Relaxed structures from a DFT study of the aqueous cleavage of the Si-H bond of Si(GeH3)(SiH3)2-H (a cluster model of SiGe) by HF; 3 further explicit waters

They can include metastable forms and fragments. Learned potentials proposed many of the starting structures.

The reactants' complex (1 F, 1 Ge, 17 H, 3 O and 3 Si atoms, singlet), relaxed in B3LYP-D4 in a continuum of water:
25
pbc="F F F"
Si -0.361 2.543 0.685
Si 1.013 0.666 0.387
Si 3.267 1.313 0.385
Ge 0.629 -0.892 2.165
H 0.687 0.019 -0.912
F -0.598 -1.662 -3.127
O -0.879 -2.968 -0.668
O -2.038 0.138 -2.398
O -2.625 -0.933 -0.022
H -0.01 3.223 1.96
H -1.792 2.141 0.747
H -0.195 3.516 -0.428
H 3.554 2.263 -0.723
H 3.594 1.983 1.672
H 4.159 0.133 0.233
H 1.126 -2.3 1.772
H -0.871 -0.988 2.511
H 1.387 -0.448 3.434
H -1.187 -0.875 -2.847
H -0.639 -2.605 -1.545
H -0.054 -2.956 -0.157
H -1.552 0.974 -2.322
H -2.279 -0.13 -1.465
H -1.993 -1.688 -0.118
H -2.346 -0.469 0.782

The products' complex (1 F, 1 Ge, 17 H, 3 O and 3 Si atoms, singlet), relaxed in B3LYP-D4 in a continuum of water:
25
pbc="F F F"
Si 1.302 2.747 1.145
Si 1.257 0.397 1.111
Si 2.415 -0.601 -0.672
Ge -0.923 -0.52 1.511
H 1.139 -3.113 1.319
F 2.118 -0.052 2.475
O -3.853 -0.675 -1.055
O -0.055 1.206 -1.125
O -1.428 -0.785 -2.367
H 2.131 3.225 2.287
H -0.065 3.305 1.308
H 1.889 3.294 -0.107
H 1.537 -1.542 -1.415
H 3.585 -1.37 -0.163
H 2.923 0.423 -1.622
H -2.036 0.515 1.238
H -1.033 -0.956 2.99
H -1.195 -1.757 0.632
H -1.016 -1.623 -2.109
H -3.645 -0.254 -0.204
H 0.455 1.662 -1.81
H -0.544 0.487 -1.602
H -4.48 -0.069 -1.481
H 1.83 -3.159 1.636
H -2.308 -0.785 -1.919

An intermediate (1 F, 1 Ge, 17 H, 3 O and 3 Si atoms, singlet), relaxed in B3LYP-D4 in a continuum of water:
25
pbc="F F F"
Si 0.869 -2.859 1.709
Si 0.37 -0.977 0.418
Si -1.879 -0.344 0.293
Ge 0.577 0.511 2.523
H 1.457 -0.135 -0.15
F 0.323 -1.904 -1.185
O -0.524 1.98 -2.512
O 0.903 2.828 -0.584
O 0.016 -0.328 -3.248
H 0.824 -4.164 0.986
H -0.098 -2.95 2.84
H 2.229 -2.744 2.308
H -2.587 -0.83 1.511
H -2.628 -0.864 -0.888
H -2.024 1.14 0.273
H -0.436 0.435 3.717
H 1.958 0.471 3.266
H 0.485 2.04 2.147
H -0.308 0.968 -2.798
H 0.046 2.275 -1.7
H 0.644 2.527 0.307
H 1.822 2.532 -0.686
H -1.462 2.04 -2.258
H -0.702 -0.682 -3.797
H 0.124 -0.967 -2.492
